Relaxed structures from a DFT study of CH2CH adsorbed on Si-terminated TaSi2(10-12)

They can include metastable forms and reference structures, such as a clean host or a free molecule. Learned potentials proposed many of the starting structures, and made any amorphous part.

A slab (C2H3Si60Ta27), relaxed in rev-vdW-DF2 with the first 45 atoms held:
92
Lattice="14.3049 0 0 -4.6427 10.6756 0 0 0 22.5" pbc="T T F"
Si 10.787 1.638 6
Si 6.519 2.264 6.038
Si -0.298 5.197 6
Si 9.74 5.822 6.038
Si 2.923 8.755 6
Si -1.344 9.381 6.038
Si 13.721 0.529 6.488
Si 2.636 4.087 6.488
Si 5.857 7.646 6.488
Ta 8.317 0.564 6.88
Si 4.068 1.101 6.86
Ta 11.538 4.123 6.88
Si 7.289 4.66 6.86
Ta 0.454 7.681 6.88
Si 10.509 8.218 6.86
Ta 0.257 3.004 7.31
Ta 3.478 6.563 7.31
Ta 6.698 10.121 7.31
Ta 1.67 0.107 7.74
Ta 4.891 3.665 7.74
Ta 8.112 7.224 7.74
Si 9.069 3.049 7.759
Si -2.015 6.607 7.759
Si 1.205 10.166 7.759
Si 12.182 1.921 8.132
Si 1.098 5.48 8.132
Si 4.319 9.038 8.132
Si 6.761 2.045 8.581
Si 2.493 2.671 8.62
Si 9.981 5.604 8.581
Si 5.714 6.229 8.62
Si -1.103 9.162 8.581
Si 8.935 9.788 8.62
Si 9.695 0.936 9.069
Si -1.389 4.494 9.069
Si 1.831 8.053 9.069
Si 0.042 1.508 9.442
Si 3.263 5.067 9.442
Si 6.483 8.625 9.442
Ta 4.291 0.971 9.461
Ta 7.512 4.53 9.461
Ta 10.733 8.088 9.461
Ta 10.536 3.411 9.891
Ta -0.548 6.97 9.891
Ta 2.672 10.528 9.891
Ta 11.945 0.511 10.293
Si 5.05 3.44 10.348
Ta 0.863 4.063 10.325
Si 8.269 6.996 10.309
Ta 4.088 7.627 10.302
Si -2.823 10.554 10.304
Si 8.174 2.325 10.701
Si 11.398 5.884 10.697
Si 0.321 9.438 10.687
Si 2.744 2.446 11.148
Si 12.78 3.072 11.166
Si 1.704 6.631 11.188
Si 9.144 9.574 11.244
Si 4.907 10.187 11.155
Si 5.95 6.041 11.253
Si 5.644 1.348 11.718
Si 8.862 4.904 11.73
Si -2.223 8.463 11.716
Ta 0.28 1.391 12.028
Ta 6.742 8.542 12.015
Ta 3.541 4.932 12.081
Si 10.411 1.914 12.198
Si -0.701 5.494 12.169
Si 2.535 9.034 12.209
Ta 3.316 0.194 12.367
Ta 9.763 7.346 12.382
Ta 6.537 3.817 12.466
Ta 7.914 0.916 12.841
Ta 11.139 4.47 12.842
Ta 0.049 8.021 12.822
Si 12.214 0.29 12.932
Si 4.353 7.418 12.931
Si 1.177 3.776 13.004
Si 7.42 6.272 13.235
Si -3.735 9.761 13.238
Si 3.28 2.507 13.487
Si 12.819 2.686 13.572
Si 8.907 3.287 13.629
Si 1.566 6.12 13.602
Si -2.216 6.866 13.616
Si 4.978 9.827 13.565
Si 1.009 10.399 13.621
C 4.597 3.823 13.888
H 4.217 4.854 14.157
C 5.756 3.496 14.678
H 5.872 2.463 15.015
H 6.148 4.238 15.376

A slab (C2H3Si60Ta27), relaxed in rev-vdW-DF2 with the first 45 atoms held:
92
Lattice="14.3049 0 0 -4.6427 10.6756 0 0 0 22.5" pbc="T T F"
Si 10.787 1.638 6
Si 6.519 2.264 6.038
Si -0.298 5.197 6
Si 9.74 5.822 6.038
Si 2.923 8.755 6
Si -1.344 9.381 6.038
Si 13.721 0.529 6.488
Si 2.636 4.087 6.488
Si 5.857 7.646 6.488
Ta 8.317 0.564 6.88
Si 4.068 1.101 6.86
Ta 11.538 4.123 6.88
Si 7.289 4.66 6.86
Ta 0.454 7.681 6.88
Si 10.509 8.218 6.86
Ta 0.257 3.004 7.31
Ta 3.478 6.563 7.31
Ta 6.698 10.121 7.31
Ta 1.67 0.107 7.74
Ta 4.891 3.665 7.74
Ta 8.112 7.224 7.74
Si 9.069 3.049 7.759
Si -2.015 6.607 7.759
Si 1.205 10.166 7.759
Si 12.182 1.921 8.132
Si 1.098 5.48 8.132
Si 4.319 9.038 8.132
Si 6.761 2.045 8.581
Si 2.493 2.671 8.62
Si 9.981 5.604 8.581
Si 5.714 6.229 8.62
Si -1.103 9.162 8.581
Si 8.935 9.788 8.62
Si 9.695 0.936 9.069
Si -1.389 4.494 9.069
Si 1.831 8.053 9.069
Si 0.042 1.508 9.442
Si 3.263 5.067 9.442
Si 6.483 8.625 9.442
Ta 4.291 0.971 9.461
Ta 7.512 4.53 9.461
Ta 10.733 8.088 9.461
Ta 10.536 3.411 9.891
Ta -0.548 6.97 9.891
Ta 2.672 10.528 9.891
Ta 11.945 0.511 10.304
Si 5.039 3.447 10.307
Ta 0.862 4.067 10.3
Si 8.266 7.001 10.31
Ta 4.089 7.63 10.312
Si -2.821 10.554 10.32
Si 8.164 2.347 10.683
Si 11.396 5.885 10.698
Si 0.311 9.442 10.697
Si 2.704 2.452 11.248
Si 12.776 3.077 11.171
Si 5.937 6.007 11.234
Si 1.693 6.631 11.182
Si 4.915 10.231 11.207
Si 9.143 9.573 11.26
Si 5.633 1.38 11.729
Si 8.868 4.922 11.703
Si -2.219 8.478 11.721
Ta 0.284 1.401 12.023
Ta 3.501 4.948 12.025
Ta 6.724 8.523 12.036
Si 10.386 1.927 12.18
Si -0.688 5.473 12.201
Si 2.565 9.009 12.16
Ta 3.314 0.241 12.412
Ta 6.535 3.789 12.385
Ta 9.76 7.345 12.387
Ta 7.9 0.894 12.842
Ta 11.126 4.462 12.838
Ta 0.049 8.003 12.829
Si 12.21 0.266 12.944
Si 1.123 3.789 12.945
Si 4.353 7.271 12.947
Si 7.367 6.225 13.237
Si -3.719 9.777 13.247
Si 4.119 2.667 13.252
Si 1.014 10.348 13.53
Si 12.754 2.633 13.574
Si 8.847 3.339 13.6
Si 1.611 6.129 13.58
Si -2.225 6.859 13.614
Si 4.805 9.51 13.581
C 8.736 0.032 14.775
C 7.284 0.005 15.062
H 2.254 9.681 15.329
H 9.367 0.694 15.377
H 6.938 0.759 15.778

A slab (C2H3Si60Ta27), relaxed in rev-vdW-DF2 with the first 45 atoms held:
92
Lattice="14.3049 0 0 -4.6427 10.6756 0 0 0 22.5" pbc="T T F"
Si 10.787 1.638 6
Si 6.519 2.264 6.038
Si -0.298 5.197 6
Si 9.74 5.822 6.038
Si 2.923 8.755 6
Si -1.344 9.381 6.038
Si 13.721 0.529 6.488
Si 2.636 4.087 6.488
Si 5.857 7.646 6.488
Ta 8.317 0.564 6.88
Si 4.068 1.101 6.86
Ta 11.538 4.123 6.88
Si 7.289 4.66 6.86
Ta 0.454 7.681 6.88
Si 10.509 8.218 6.86
Ta 0.257 3.004 7.31
Ta 3.478 6.563 7.31
Ta 6.698 10.121 7.31
Ta 1.67 0.107 7.74
Ta 4.891 3.665 7.74
Ta 8.112 7.224 7.74
Si 9.069 3.049 7.759
Si -2.015 6.607 7.759
Si 1.205 10.166 7.759
Si 12.182 1.921 8.132
Si 1.098 5.48 8.132
Si 4.319 9.038 8.132
Si 6.761 2.045 8.581
Si 2.493 2.671 8.62
Si 9.981 5.604 8.581
Si 5.714 6.229 8.62
Si -1.103 9.162 8.581
Si 8.935 9.788 8.62
Si 9.695 0.936 9.069
Si -1.389 4.494 9.069
Si 1.831 8.053 9.069
Si 0.042 1.508 9.442
Si 3.263 5.067 9.442
Si 6.483 8.625 9.442
Ta 4.291 0.971 9.461
Ta 7.512 4.53 9.461
Ta 10.733 8.088 9.461
Ta 10.536 3.411 9.891
Ta -0.548 6.97 9.891
Ta 2.672 10.528 9.891
Ta 11.947 0.515 10.299
Si 5.046 3.443 10.307
Ta 0.863 4.074 10.305
Si 8.271 7.008 10.306
Ta 4.086 7.634 10.303
Si -2.821 10.556 10.306
Si 8.174 2.317 10.705
Si 11.397 5.886 10.695
Si 0.318 9.431 10.692
Si 2.708 2.464 11.225
Si 12.781 3.08 11.17
Si 1.697 6.642 11.18
Si 4.912 10.191 11.16
Si 5.914 6.031 11.267
Si 9.146 9.58 11.256
Si 5.662 1.358 11.744
Si 8.88 4.935 11.69
Si -2.221 8.479 11.709
Ta 0.293 1.41 12.022
Ta 3.512 4.974 12.018
Ta 6.737 8.525 12.014
Si 10.403 1.922 12.198
Si -0.687 5.465 12.204
Si 2.514 9.056 12.21
Ta 3.301 0.246 12.382
Ta 6.546 3.803 12.36
Ta 9.761 7.353 12.382
Ta 11.136 4.465 12.835
Ta 0.035 7.992 12.808
Si 12.217 0.271 12.934
Ta 7.941 0.932 12.91
Si 4.332 7.406 12.949
Si 1.154 3.793 12.951
Si 4.074 2.701 13.236
Si 7.387 6.219 13.231
Si -3.706 9.787 13.237
Si 5.018 9.814 13.55
Si 12.773 2.651 13.573
Si 8.884 3.35 13.594
Si 1.626 6.141 13.58
Si -2.227 6.868 13.611
Si 0.844 10.318 13.65
C 6.712 0.236 14.897
H 6.352 2.365 15.065
C 7.046 1.54 15.242
H 2.658 10.106 15.353
H 7.823 1.737 15.986

A slab (C2H3Si60Ta27), relaxed in rev-vdW-DF2 with the first 45 atoms held:
92
Lattice="14.3049 0 0 -4.6427 10.6756 0 0 0 22.5" pbc="T T F"
Si 10.787 1.638 6
Si 6.519 2.264 6.038
Si -0.298 5.197 6
Si 9.74 5.822 6.038
Si 2.923 8.755 6
Si -1.344 9.381 6.038
Si 13.721 0.529 6.488
Si 2.636 4.087 6.488
Si 5.857 7.646 6.488
Ta 8.317 0.564 6.88
Si 4.068 1.101 6.86
Ta 11.538 4.123 6.88
Si 7.289 4.66 6.86
Ta 0.454 7.681 6.88
Si 10.509 8.218 6.86
Ta 0.257 3.004 7.31
Ta 3.478 6.563 7.31
Ta 6.698 10.121 7.31
Ta 1.67 0.107 7.74
Ta 4.891 3.665 7.74
Ta 8.112 7.224 7.74
Si 9.069 3.049 7.759
Si -2.015 6.607 7.759
Si 1.205 10.166 7.759
Si 12.182 1.921 8.132
Si 1.098 5.48 8.132
Si 4.319 9.038 8.132
Si 6.761 2.045 8.581
Si 2.493 2.671 8.62
Si 9.981 5.604 8.581
Si 5.714 6.229 8.62
Si -1.103 9.162 8.581
Si 8.935 9.788 8.62
Si 9.695 0.936 9.069
Si -1.389 4.494 9.069
Si 1.831 8.053 9.069
Si 0.042 1.508 9.442
Si 3.263 5.067 9.442
Si 6.483 8.625 9.442
Ta 4.291 0.971 9.461
Ta 7.512 4.53 9.461
Ta 10.733 8.088 9.461
Ta 10.536 3.411 9.891
Ta -0.548 6.97 9.891
Ta 2.672 10.528 9.891
Ta 11.948 0.515 10.305
Si 5.051 3.44 10.306
Ta 0.868 4.076 10.307
Si 8.263 6.998 10.304
Ta 4.082 7.633 10.3
Si -2.815 10.555 10.31
Si 8.179 2.327 10.696
Si 11.402 5.872 10.697
Si 0.312 9.45 10.705
Si 1.689 6.619 11.108
Si 12.78 3.082 11.183
Si 9.148 9.582 11.232
Si 4.916 10.197 11.17
Si 2.7 2.463 11.269
Si 5.924 6.017 11.251
Si 5.652 1.362 11.705
Si 8.865 4.919 11.712
Si -2.2 8.464 11.733
Ta 0.291 1.409 12.019
Ta 3.52 4.957 12.019
Ta 6.732 8.522 12.024
Si 10.4 1.912 12.209
Si -0.709 5.504 12.235
Si 2.539 9.048 12.207
Ta 3.319 0.237 12.38
Ta 6.541 3.79 12.382
Ta 9.738 7.363 12.378
Ta 7.909 0.905 12.832
Ta 11.119 4.437 12.822
Si 12.231 0.243 12.95
Si 1.09 3.845 12.947
Si 4.362 7.403 12.928
Ta 0.089 8.018 12.898
Si 4.171 2.658 13.235
Si 7.372 6.222 13.234
Si -3.762 9.81 13.228
Si 1.834 6.29 13.464
Si 12.721 2.595 13.584
Si 8.856 3.306 13.613
Si 4.913 9.781 13.579
Si 1.001 10.463 13.619
Si -2.391 6.776 13.662
C -1.318 7.729 14.834
H -1.612 8.757 15.079
C -0.134 7.252 15.391
H 0.048 6.177 15.459
H 0.459 7.876 16.064

A slab (C2H3Si60Ta27), relaxed in rev-vdW-DF2 with the first 45 atoms held:
92
Lattice="14.3049 0 0 -4.6427 10.6756 0 0 0 22.5" pbc="T T F"
Si 10.787 1.638 6
Si 6.519 2.264 6.038
Si -0.298 5.197 6
Si 9.74 5.822 6.038
Si 2.923 8.755 6
Si -1.344 9.381 6.038
Si 13.721 0.529 6.488
Si 2.636 4.087 6.488
Si 5.857 7.646 6.488
Ta 8.317 0.564 6.88
Si 4.068 1.101 6.86
Ta 11.538 4.123 6.88
Si 7.289 4.66 6.86
Ta 0.454 7.681 6.88
Si 10.509 8.218 6.86
Ta 0.257 3.004 7.31
Ta 3.478 6.563 7.31
Ta 6.698 10.121 7.31
Ta 1.67 0.107 7.74
Ta 4.891 3.665 7.74
Ta 8.112 7.224 7.74
Si 9.069 3.049 7.759
Si -2.015 6.607 7.759
Si 1.205 10.166 7.759
Si 12.182 1.921 8.132
Si 1.098 5.48 8.132
Si 4.319 9.038 8.132
Si 6.761 2.045 8.581
Si 2.493 2.671 8.62
Si 9.981 5.604 8.581
Si 5.714 6.229 8.62
Si -1.103 9.162 8.581
Si 8.935 9.788 8.62
Si 9.695 0.936 9.069
Si -1.389 4.494 9.069
Si 1.831 8.053 9.069
Si 0.042 1.508 9.442
Si 3.263 5.067 9.442
Si 6.483 8.625 9.442
Ta 4.291 0.971 9.461
Ta 7.512 4.53 9.461
Ta 10.733 8.088 9.461
Ta 10.536 3.411 9.891
Ta -0.548 6.97 9.891
Ta 2.672 10.528 9.891
Ta 11.941 0.527 10.312
Si 5.044 3.44 10.311
Ta 0.867 4.063 10.317
Si 8.272 7.008 10.307
Ta 4.085 7.638 10.294
Si -2.823 10.57 10.326
Si 8.174 2.324 10.694
Si 11.392 5.891 10.686
Si 0.321 9.437 10.689
Si 12.788 3.099 11.232
Si 5.924 6.022 11.243
Si 1.693 6.634 11.157
Si 4.911 10.199 11.164
Si 2.713 2.45 11.258
Si 9.14 9.588 11.258
Si 5.656 1.36 11.708
Si 8.854 4.929 11.707
Si -2.218 8.473 11.706
Ta 0.282 1.43 12.033
Ta 3.523 4.982 12.019
Ta 6.721 8.534 12.032
Si 10.341 1.905 12.165
Si -0.714 5.487 12.233
Si 2.54 9.063 12.194
Ta 3.355 0.208 12.378
Ta 6.536 3.792 12.384
Ta 9.764 7.355 12.38
Ta 7.912 0.92 12.841
Ta 11.102 4.484 12.801
Ta 0.05 8.05 12.841
Si 4.344 7.443 12.921
Si 12.214 0.281 12.952
Si 1.208 4.088 12.969
Si 4.192 2.668 13.24
Si 7.359 6.236 13.228
Si -3.707 9.782 13.241
Si 8.854 3.321 13.613
Si 1.942 6.489 13.582
Si -2.222 6.873 13.628
Si 4.968 9.847 13.578
Si 1.006 10.437 13.63
Si 12.54 2.529 13.72
C 0.756 2.598 13.997
H 1.685 2.167 14.41
C -0.378 2.639 15.017
H -0.367 1.733 15.646
H -0.435 3.532 15.659
